Relaxed surfaces of FeNi2Co2 (I4/mmm)

Miller indices refer to the conventional cell with roughly a = 2.5 Å, c = 17.4 Å. A slab's termination, or an adsorbate's site, needn't be the most stable one. Unless it was free, the lattice is the bulk crystal's, which may come from another functional.

A (105) slab (8 Co, 4 Fe and 8 Ni atoms, net moment 30.6 μB), relaxed in RPBE:
20
Lattice="2.5243 0 0 -1.2622 10.9486 0 0 0 20.3627" pbc="T T F"
Co 0 1.485 7.132
Ni 0 5.839 7.104
Fe 1.262 8.057 7.079
Ni 0 10.268 7.135
Co 1.262 3.652 7.165
Co 0 0.043 9.126
Co 1.262 2.18 9.123
Fe 1.262 6.563 9.129
Ni 0 8.782 9.146
Ni 0 4.359 9.155
Co 1.262 0.72 11.237
Ni 0 2.93 11.217
Fe 1.262 5.149 11.234
Ni 0 7.353 11.208
Co 1.262 9.532 11.239
Ni 0 1.443 13.228
Co 1.262 8.06 13.198
Co 0 10.227 13.231
Fe 1.262 3.654 13.284
Ni 0 5.872 13.259

A (105) slab with C added as an adsorbate (1 C, 16 Co, 8 Fe and 16 Ni atoms, net moment 59.8 μB), relaxed in RPBE with the first 20 atoms held:
41
Lattice="5.0487 0 0 -1.2622 10.9486 0 0 0 20.3627" pbc="T T F"
Fe 1.262 8.057 5.829
Fe 3.787 8.057 5.829
Co 0 1.485 5.882
Co 2.524 1.485 5.882
Co 1.262 3.652 5.915
Co 3.787 3.652 5.915
Ni 0 5.839 5.854
Ni 2.525 5.839 5.854
Ni 0 10.268 5.885
Ni 2.524 10.268 5.885
Co 0 0.043 7.876
Co 2.525 0.043 7.876
Co 1.262 2.18 7.873
Co 3.787 2.18 7.873
Ni 0 4.359 7.905
Ni 2.524 4.359 7.905
Fe 1.262 6.563 7.879
Fe 3.787 6.563 7.879
Ni 0 8.782 7.896
Ni 2.525 8.782 7.896
Ni 0.001 7.332 9.934
Ni 2.522 7.334 9.938
Co 3.809 9.513 9.929
Co 1.35 0.747 9.987
Co 3.873 0.745 9.994
Ni -0.034 2.935 9.951
Ni 2.441 2.949 9.961
Fe 3.751 5.14 9.989
Fe 1.229 5.15 9.972
Co 1.295 9.555 9.992
Co 0.151 8.703 11.946
Co 2.618 8.766 11.913
Co -0.944 10.723 11.94
Co 2.779 0.044 12.021
Ni 3.508 2.443 12.014
Ni 1.287 6.612 11.972
Ni 3.812 6.621 11.97
Ni 0.971 2.138 12.098
Fe -0.091 4.444 12.061
Fe 2.377 4.492 12.109
C 4.402 1.054 12.637

A (105) slab (16 Co, 8 Fe and 16 Ni atoms, net moment 61.8 μB), relaxed in RPBE with the first 20 atoms held:
40
Lattice="5.0487 0 0 -1.2622 10.9486 0 0 0 20.3627" pbc="T T F"
Fe 1.262 8.057 5.829
Fe 3.787 8.057 5.829
Co 0 1.485 5.882
Co 2.524 1.485 5.882
Co 1.262 3.652 5.915
Co 3.787 3.652 5.915
Ni 0 5.839 5.854
Ni 2.525 5.839 5.854
Ni 0 10.268 5.885
Ni 2.524 10.268 5.885
Co 0 0.043 7.876
Co 2.525 0.043 7.876
Co 1.262 2.18 7.873
Co 3.787 2.18 7.873
Ni 0 4.359 7.905
Ni 2.524 4.359 7.905
Fe 1.262 6.563 7.879
Fe 3.787 6.563 7.879
Ni 0 8.782 7.896
Ni 2.525 8.782 7.896
Co 1.263 0.737 9.965
Co 3.787 0.737 9.965
Ni 0.001 2.928 9.97
Ni 2.525 2.928 9.97
Fe 1.263 5.146 9.99
Fe 3.787 5.146 9.99
Ni 0.001 7.34 9.954
Ni 2.525 7.34 9.954
Co 1.263 9.538 9.969
Co 3.787 9.538 9.969
Co 0 0.032 11.921
Co 2.525 0.032 11.921
Co 0 8.807 11.926
Co 2.525 8.807 11.926
Ni 1.262 2.19 11.987
Ni 3.787 2.19 11.987
Ni 1.262 6.612 11.981
Ni 3.787 6.612 11.981
Fe 0 4.386 12.074
Fe 2.524 4.386 12.074

A (105) slab with O added as an adsorbate (16 Co, 8 Fe, 16 Ni and 1 O atoms, net moment 61.7 μB), relaxed in RPBE with the first 20 atoms held:
41
Lattice="5.0487 0 0 -1.2622 10.9486 0 0 0 20.3627" pbc="T T F"
Fe 1.262 8.057 5.829
Fe 3.787 8.057 5.829
Co 0 1.485 5.882
Co 2.524 1.485 5.882
Co 1.262 3.652 5.915
Co 3.787 3.652 5.915
Ni 0 5.839 5.854
Ni 2.525 5.839 5.854
Ni 0 10.268 5.885
Ni 2.524 10.268 5.885
Co 0 0.043 7.876
Co 2.525 0.043 7.876
Co 1.262 2.18 7.873
Co 3.787 2.18 7.873
Ni 0 4.359 7.905
Ni 2.524 4.359 7.905
Fe 1.262 6.563 7.879
Fe 3.787 6.563 7.879
Ni 0 8.782 7.896
Ni 2.525 8.782 7.896
Ni 2.525 7.356 9.945
Co 1.271 0.722 9.97
Co 3.78 0.723 9.969
Ni 0 2.943 9.981
Ni 2.525 2.94 9.989
Fe 1.261 5.147 9.989
Fe 3.789 5.146 9.988
Ni 0 7.339 9.969
Co 1.262 9.533 9.98
Co 3.789 9.536 9.983
Ni 0.001 1.409 11.948
Co 1.269 8.088 11.938
Co 3.782 8.091 11.939
Ni 2.525 1.434 11.964
Ni 2.525 5.922 11.967
Co 0.005 10.231 11.973
Co 2.52 10.234 11.97
Fe 1.286 3.63 12.106
Fe 3.764 3.629 12.106
Ni 0 5.938 12.08
O 0 4.401 13.228

A (105) slab with O added as an adsorbate (16 Co, 8 Fe, 16 Ni and 1 O atoms, net moment 61.8 μB), relaxed in RPBE with the first 20 atoms held:
41
Lattice="5.0487 0 0 -1.2622 10.9486 0 0 0 20.3627" pbc="T T F"
Fe 1.262 8.057 5.829
Fe 3.787 8.057 5.829
Co 0 1.485 5.882
Co 2.524 1.485 5.882
Co 1.262 3.652 5.915
Co 3.787 3.652 5.915
Ni 0 5.839 5.854
Ni 2.525 5.839 5.854
Ni 0 10.268 5.885
Ni 2.524 10.268 5.885
Co 0 0.043 7.876
Co 2.525 0.043 7.876
Co 1.262 2.18 7.873
Co 3.787 2.18 7.873
Ni 0 4.359 7.905
Ni 2.524 4.359 7.905
Fe 1.262 6.563 7.879
Fe 3.787 6.563 7.879
Ni 0 8.782 7.896
Ni 2.525 8.782 7.896
Ni 0.001 7.36 9.944
Ni 2.525 7.357 9.949
Co 1.25 0.734 9.99
Co 3.8 0.735 9.991
Ni 0.001 2.942 9.975
Ni 2.525 2.947 9.985
Fe 1.268 5.145 9.984
Fe 3.781 5.146 9.984
Co 1.263 9.542 9.976
Co 3.788 9.537 9.979
Ni 2.525 1.411 11.944
Co 1.265 8.066 11.933
Co 3.786 8.067 11.935
Ni 0.001 5.92 11.98
Ni 2.525 5.888 11.991
Co 0.001 10.212 11.965
Co 2.525 10.214 11.965
Ni 0.001 1.386 12.071
Fe 1.272 3.691 12.124
Fe 3.779 3.69 12.124
O 0.001 2.908 13.25

A (105) slab (16 Co, 8 Fe and 16 Ni atoms, net moment 62 μB), relaxed in RPBE with the first 20 atoms held:
40
Lattice="5.0487 0 0 -1.2622 10.9486 0 0 0 20.3627" pbc="T T F"
Fe 1.262 8.057 5.829
Fe 3.787 8.057 5.829
Co 0 1.485 5.882
Co 2.524 1.485 5.882
Co 1.262 3.652 5.915
Co 3.787 3.652 5.915
Ni 0 5.839 5.854
Ni 2.525 5.839 5.854
Ni 0 10.268 5.885
Ni 2.524 10.268 5.885
Co 0 0.043 7.876
Co 2.525 0.043 7.876
Co 1.262 2.18 7.873
Co 3.787 2.18 7.873
Ni 0 4.359 7.905
Ni 2.524 4.359 7.905
Fe 1.262 6.563 7.879
Fe 3.787 6.563 7.879
Ni 0 8.782 7.896
Ni 2.525 8.782 7.896
Co 1.262 0.728 9.995
Co 3.787 0.728 9.995
Ni 0 2.935 9.973
Ni 2.525 2.935 9.973
Fe 1.263 5.155 9.987
Fe 3.787 5.155 9.987
Ni 0 7.362 9.954
Ni 2.525 7.362 9.954
Co 1.263 9.539 9.988
Co 3.787 9.539 9.989
Co 1.262 8.07 11.945
Co 3.786 8.07 11.946
Ni 0 1.453 11.985
Ni 2.524 1.453 11.985
Fe 1.262 3.663 12.042
Fe 3.785 3.663 12.042
Ni 0 5.884 12.016
Ni 2.524 5.883 12.015
Co 0 10.237 11.981
Co 2.524 10.237 11.981
